Relaxed structures: P42/mnm MoO2(101) on R-3m GeSb2Te4(0001)

4 cells of MoO2(101) on 7 of GeSb2Te4(0001), with [12-1] along [41-50]; the film is strained by +0.5% and −0.7% in the plane and +0.4% along its normal. The learned potential PET-MAD placed the film on the substrate, for up to three pairs of terminations. DFT then relaxed up to 6 Å on each side of the interface, with the rest of the substrate held and the rest of the film rigid, and the same atoms of each slab alone.

The strained slab of P42/mnm MoO2(101) alone (40 Mo and 80 O atoms), relaxed in r2SCAN+rVV10:
120
Lattice="-2.1299 11.0674 0 -8.5197 -7.3783 0 0 0 24" pbc="T T F"
O -8.623 -1.045 6.694
O -6.418 0.71 6.694
O -4.363 2.644 6.694
O -9.613 4.399 6.694
O -2.159 4.399 6.694
O -7.559 6.333 6.694
O -5.354 8.088 6.694
O -3.299 10.023 6.693
Mo -5.05 -3.001 7.239
Mo -8.91 -2.849 7.239
Mo -8.245 0.688 7.239
Mo -0.791 0.688 7.239
Mo -4.65 0.841 7.239
Mo -3.985 4.377 7.239
Mo -7.845 4.53 7.239
Mo -3.585 8.219 7.239
O -8.647 -4.628 7.883
O -6.775 -2.49 7.879
O -4.387 -0.938 7.883
O -9.97 1.198 7.879
O -2.515 1.199 7.879
O -7.582 2.751 7.883
O -5.71 4.887 7.88
O -3.322 6.44 7.883
O -4.363 -3.59 8.96
O -9.395 -2.086 8.958
O -7.558 0.099 8.96
O -0.103 0.1 8.96
O -5.135 1.603 8.958
O -3.298 3.789 8.96
O -8.33 5.292 8.958
O -4.07 8.981 8.958
Mo -8.023 -5.437 9.723
Mo -7.487 -1.752 9.722
Mo -3.763 -1.748 9.723
Mo -6.958 1.941 9.723
Mo -3.228 1.937 9.722
Mo -6.422 5.626 9.722
Mo -2.698 5.63 9.723
Mo -2.163 9.316 9.722
O -7.518 -3.602 10.281
O -5.597 -1.515 10.28
O -3.258 0.088 10.281
O -8.792 2.174 10.28
O -1.337 2.175 10.28
O -6.453 3.777 10.281
O -4.532 5.864 10.28
O -2.193 7.466 10.281
O -7.653 -6.53 11.34
O -3.394 -2.841 11.34
O -8.515 -1.233 11.338
O -6.588 0.848 11.34
O -4.256 2.456 11.338
O -2.329 4.537 11.34
O -7.45 6.146 11.338
O -3.191 9.835 11.338
Mo -7.159 -4.693 11.917
Mo -6.628 -1.004 11.915
Mo -2.899 -1.004 11.917
Mo -9.823 2.686 11.915
Mo -6.094 2.685 11.917
Mo -2.369 2.686 11.915
Mo -5.564 6.375 11.915
Mo -1.834 6.374 11.917
O -8.987 -4.343 12.667
O -6.537 -2.864 12.662
O -4.727 -0.654 12.667
O -9.732 0.825 12.662
O -2.277 0.825 12.662
O -7.922 3.035 12.667
O -5.472 4.514 12.662
O -3.662 6.724 12.667
O -6.486 -5.417 13.691
O -2.226 -1.728 13.691
O -7.247 -0.236 13.691
O -5.421 1.961 13.691
O -10.442 3.454 13.691
O -2.987 3.454 13.691
O -1.161 5.65 13.691
O -6.182 7.143 13.691
Mo -5.83 -3.629 14.455
Mo -9.025 0.06 14.455
Mo -1.57 0.06 14.455
Mo -5.382 0.157 14.454
Mo -4.765 3.749 14.455
Mo -8.576 3.846 14.454
Mo -1.122 3.846 14.454
Mo -4.317 7.535 14.454
O -7.71 -3.371 15.011
O -5.396 -1.739 15.018
O -3.45 0.318 15.011
O -8.591 1.95 15.018
O -1.137 1.95 15.018
O -6.645 4.007 15.011
O -4.332 5.639 15.018
O -2.386 7.697 15.011
O -5.436 -4.651 16.159
O -8.63 -0.962 16.159
O -1.176 -0.962 16.159
O -6.336 0.695 16.159
O -4.371 2.727 16.159
O -9.531 4.385 16.159
O -2.076 4.385 16.159
O -5.271 8.074 16.159
Mo -8.62 -2.942 16.624
Mo -5.101 -2.702 16.628
Mo -4.361 0.747 16.624
Mo -8.296 0.987 16.628
Mo -0.841 0.987 16.628
Mo -7.556 4.436 16.624
Mo -4.036 4.677 16.628
Mo -3.296 8.125 16.624
O -8.796 -4.639 17.366
O -6.806 -2.63 17.364
O -4.536 -0.95 17.366
O -10.001 1.059 17.364
O -2.546 1.059 17.364
O -7.731 2.739 17.366
O -5.741 4.748 17.364
O -3.471 6.428 17.366
